Relaxed structures: Cs4O5At

In Cs4O5At, one O atom in 15 (site 2 of 2) was replaced by N, F or P. All runs used one cell of 30 atoms, in which the atoms and the lattice relaxed.

Cs4O5At (I4), relaxed in r2SCAN:
{"group": "I4", "cell": {"a": 9.094, "c": 6.02}, "sites": [["At", "2a", 0, 0, 0.5254], ["Cs", "8c", 0.0996, 0.6992, 0.9981], ["O", "2a", 0, 0, 0.8491], ["O", "8c", 0.0745, 0.7861, 0.4899]]}

Cs4O5At (I4), relaxed in PBEsol:
{"group": "I4", "cell": {"a": 9.027, "c": 5.959}, "sites": [["At", "2a", 0, 0, 0.4718], ["Cs", "8c", 0.1015, 0.301, 0.0024], ["O", "2a", 0, 0, 0.1423], ["O", "8c", 0.0754, 0.2156, 0.5124]]}

Cs4O5At (I4), relaxed in r2SCAN+D3(BJ)-ATM:
{"group": "I4", "cell": {"a": 9.048, "c": 5.994}, "sites": [["At", "2a", 0, 0, 0.5249], ["Cs", "8c", 0.099, 0.6989, 0.9982], ["O", "2a", 0, 0, 0.8501], ["O", "8c", 0.0751, 0.7853, 0.4896]]}

N substituting for O (site 2 of 2) in Cs4O5At (I4), 1 in 15, relaxed in r2SCAN:
30
Lattice="0.1279 8.7527 -0.0087 9.2049 0.1282 -0.0262 -4.6405 -4.4319 -9.3288" pbc="T T T"
O 0.712 -1.941 -9.288
O -0.593 1.972 -9.281
Cs 3.733 -1.827 -9.142
At 0.05 0.012 -9.119
Cs -3.59 1.883 -9.098
O 0.015 -0.005 -7.167
N -2.798 4.913 -6.929
O 3.015 3.861 -6.811
Cs 0.901 -2.668 -6.221
Cs -2.786 -0.846 -6.234
Cs 2.791 0.877 -6.234
Cs -0.901 2.614 -6.171
O 3.822 -2.405 -6
O 5.293 2.497 -5.999
At 4.749 4.467 -6.046
O 4.646 4.435 -4.07
O 7.252 -0.564 -3.329
O 1.92 0.696 -3.325
O -0.685 1.966 -3.171
O 0.788 6.79 -3.224
At -0.014 -0.001 -3.051
Cs 3.752 7.05 -3.06
Cs 5.559 1.829 -3.044
Cs 1.881 3.617 -3.005
Cs 7.449 5.281 -2.994
O -0.002 -0.017 -1.11
Cs 2.825 0.873 -0.234
Cs 6.554 8.029 -0.167
O 2.745 3.822 -0.115
O 6.644 5.085 -0.047

N substituting for O (site 2 of 2) in Cs4O5At (I4), 1 in 15, relaxed in PBEsol:
30
Lattice="0.1562 8.5975 -0.0104 9.171 0.1562 -0.0267 -4.6371 -4.3666 -9.2983" pbc="T T T"
O 0.708 -1.946 -9.252
O -0.589 1.979 -9.247
Cs 3.695 -1.789 -9.087
At 0.051 0.015 -9.066
Cs -3.543 1.855 -9.036
O 0.016 -0.002 -7.097
N -2.786 4.811 -6.968
O 3.018 3.8 -6.837
Cs 0.914 -2.623 -6.191
Cs -2.771 -0.846 -6.214
Cs 2.783 0.875 -6.208
Cs -0.908 2.574 -6.141
O 3.798 -2.301 -5.983
O 5.298 2.428 -5.981
At 4.745 4.404 -6.039
O 4.635 4.37 -4.052
O 7.219 -0.538 -3.35
O 1.92 0.701 -3.339
O -0.688 1.971 -3.176
O 0.818 6.632 -3.237
At -0.014 0 -3.034
Cs 5.565 1.819 -3.027
Cs 1.88 3.565 -2.967
Cs 7.443 5.21 -2.966
Cs 3.739 6.934 -3.047
O -0.004 -0.018 -1.082
Cs 2.814 0.864 -0.237
Cs 6.558 7.91 -0.177
O 2.743 3.763 -0.135
O 6.64 5.017 -0.073

F substituting for O (site 2 of 2) in Cs4O5At (I4), 1 in 15, relaxed in r2SCAN:
30
Lattice="-0.0166 9.1166 0.002 9.1221 -0.0166 0.0142 -4.5668 -4.552 -9.0582" pbc="T T T"
Cs -1.85 -3.633 -9.033
At -0.037 0.003 -8.898
O -0.028 0.005 -6.948
O 3.894 -2.608 -6.101
O 5.199 2.543 -6.077
O 2.551 3.858 -6.088
Cs 0.884 -2.702 -6.032
Cs -2.762 -0.897 -6.03
Cs 2.73 0.835 -6.039
Cs -0.957 2.702 -6.028
At 4.415 4.49 -5.962
F -2.004 5.408 -6.048
O 4.551 4.546 -4.017
O 1.938 0.667 -3.056
Cs 5.461 1.814 -3.055
O -0.678 1.949 -3.061
Cs 3.603 7.271 -3.061
O 7.161 -0.684 -3.045
Cs 1.808 3.618 -2.991
Cs 7.266 5.468 -3.021
O 0.639 7.168 -3.041
At -0.011 -0.001 -2.832
O -0.018 0.005 -0.881
O 5.203 2.611 -0.081
O 3.848 6.499 -0.07
Cs 8.162 2.737 0.003
O 2.58 3.873 -0.034
O 6.477 5.236 -0.04
Cs 0.881 6.354 -0.006
Cs 6.317 8.19 -0.035

F substituting for O (site 2 of 2) in Cs4O5At (I4), 1 in 15, relaxed in PBEsol:
30
Lattice="-0.0212 9.0458 0.0006 9.0399 -0.0212 0.0107 -4.5199 -4.5129 -8.9652" pbc="T T T"
Cs -1.82 -3.587 -8.959
At -0.03 0.002 -8.79
O -0.021 0.005 -6.827
O 3.865 -2.56 -6.058
Cs 0.89 -2.687 -5.978
Cs -2.741 -0.891 -5.971
Cs 2.719 0.845 -5.977
O 5.179 2.51 -6.041
Cs -0.96 2.687 -5.976
O 2.506 3.82 -6.027
F -2.048 5.355 -5.994
At 4.382 4.459 -5.885
O 4.509 4.509 -3.925
O -0.679 1.948 -3.053
O 7.079 -0.692 -3.03
O 1.942 0.67 -3.035
Cs 5.431 1.801 -3.036
Cs 1.786 3.579 -2.968
Cs 7.198 5.437 -2.992
O 0.639 7.097 -3.034
Cs 3.557 7.213 -3.042
At -0.01 -0.001 -2.787
O -0.017 0.005 -0.823
O 5.166 2.57 -0.092
O 6.439 5.199 -0.052
O 3.805 6.459 -0.085
Cs 8.077 2.714 0
O 2.539 3.83 -0.045
Cs 0.89 6.302 -0.009
Cs 6.26 8.104 -0.036

F substituting for O (site 2 of 2) in Cs4O5At (I4), 1 in 15, relaxed in r2SCAN+D3(BJ)-ATM:
30
Lattice="-0.0129 9.045 0.0018 9.0671 -0.0129 0.0155 -4.5425 -4.5179 -9.0058" pbc="T T T"
Cs -1.832 -3.636 -8.98
At -0.038 0.003 -8.85
O -0.032 0.004 -6.903
O 3.854 -2.575 -6.062
O 2.531 3.815 -6.056
Cs 0.866 -2.69 -5.995
Cs -2.759 -0.862 -5.995
Cs 2.721 0.806 -6.004
O 5.183 2.512 -6.037
Cs -0.92 2.694 -5.991
F -2.018 5.374 -6.015
At 4.393 4.455 -5.936
O 4.528 4.513 -3.991
O 7.113 -0.691 -3.03
O 1.934 0.678 -3.042
Cs 5.398 1.789 -3.029
O -0.687 1.944 -3.043
Cs 1.787 3.626 -2.979
Cs 7.237 5.393 -3.001
O 0.654 7.101 -3.023
Cs 3.617 7.228 -3.034
At -0.01 -0.001 -2.823
O -0.02 0.004 -0.871
O 5.186 2.58 -0.075
O 3.812 6.461 -0.063
Cs 8.143 2.731 0.004
O 2.56 3.829 -0.04
O 6.446 5.212 -0.045
Cs 0.85 6.293 -0.003
Cs 6.271 8.16 -0.03
